Relaxed crystal structures

KFeSeS (C2), relaxed in r2SCAN:
{"group": "C2", "cell": {"a": 7.248, "b": 11.563, "c": 5.543, "beta": 113.35}, "sites": [["K", "2a", 0, 0, 0], ["K", "2b", 0, 0.2812, 0.5], ["Fe", "2a", 0, 0.6428, 0], ["Fe", "2b", 0, 0.6499, 0.5], ["Se", "4c", 0.204, 0.5295, 0.3611], ["S", "4c", 0.1885, 0.751, 0.8541]]}

KFeSe2 (I-4m2), relaxed in r2SCAN:
{"group": "I-4m2", "cell": {"a": 3.905, "c": 13.531}, "sites": [["K", "2a", 0, 0, 0], ["Fe", "2c", 0, 0.5, 0.25], ["Se", "4e", 0, 0, 0.3508]]}

Fe2Se3 (Cc), relaxed in r2SCAN:
{"group": "Cc", "cell": {"a": 6.601, "b": 11.625, "c": 6.695, "beta": 108.2}, "sites": [["Fe", "4a", 0.0158, 0.4131, 0.001], ["Fe", "4a", 0, 0.749, 0], ["Se", "4a", 0.3728, 0.0757, 0.1211], ["Se", "4a", 0.3801, 0.4103, 0.1245], ["Se", "4a", 0.3764, 0.7427, 0.1186]]}

KFeSe2 (C2/m), relaxed in r2SCAN:
{"group": "C2/m", "cell": {"a": 13.841, "b": 5.641, "c": 6.998, "beta": 122.31}, "sites": [["K", "4i", 0.3131, 0, 0.3613], ["Fe", "4g", 0, 0.2497, 0], ["Se", "4i", 0.048, 0, 0.3076], ["Se", "4i", 0.1559, 0.5, 0.0871]]}

KFeSe2 (I-42d), relaxed in r2SCAN:
{"group": "I-42d", "cell": {"a": 7.185, "c": 8.97}, "sites": [["Fe", "4a", 0, 0, 0], ["K", "4b", 0, 0, 0.5], ["Se", "8d", 0.1473, 0.25, 0.125]]}

KFeSe2 (C2/m), relaxed in r2SCAN:
{"group": "C2/m", "cell": {"a": 13.439, "b": 5.641, "c": 6.994, "beta": 119.54}, "sites": [["K", "4i", 0.1868, 0, 0.7348], ["Fe", "4g", 0, 0.2502, 0], ["Se", "4i", 0.1564, 0, 0.2238], ["Se", "4i", 0.4533, 0, 0.2132]]}

KFeSeS (C2/m), relaxed in r2SCAN:
{"group": "C2/m", "cell": {"a": 13.26, "b": 5.5, "c": 6.965, "beta": 121.48}, "sites": [["K", "4i", 0.1877, 0, 0.6623], ["Fe", "4g", 0, 0.2444, 0], ["Se", "4i", 0.461, 0, 0.6979], ["S", "4i", 0.154, 0, 0.0987]]}

Fe2Se3 (Imm2), relaxed in r2SCAN:
{"group": "Imm2", "cell": {"a": 3.862, "b": 11.351, "c": 5.571}, "sites": [["Fe", "4d", 0, 0.3367, 0], ["Se", "2b", 0, 0.5, 0.7597], ["Se", "4d", 0, 0.1642, 0.7633]]}
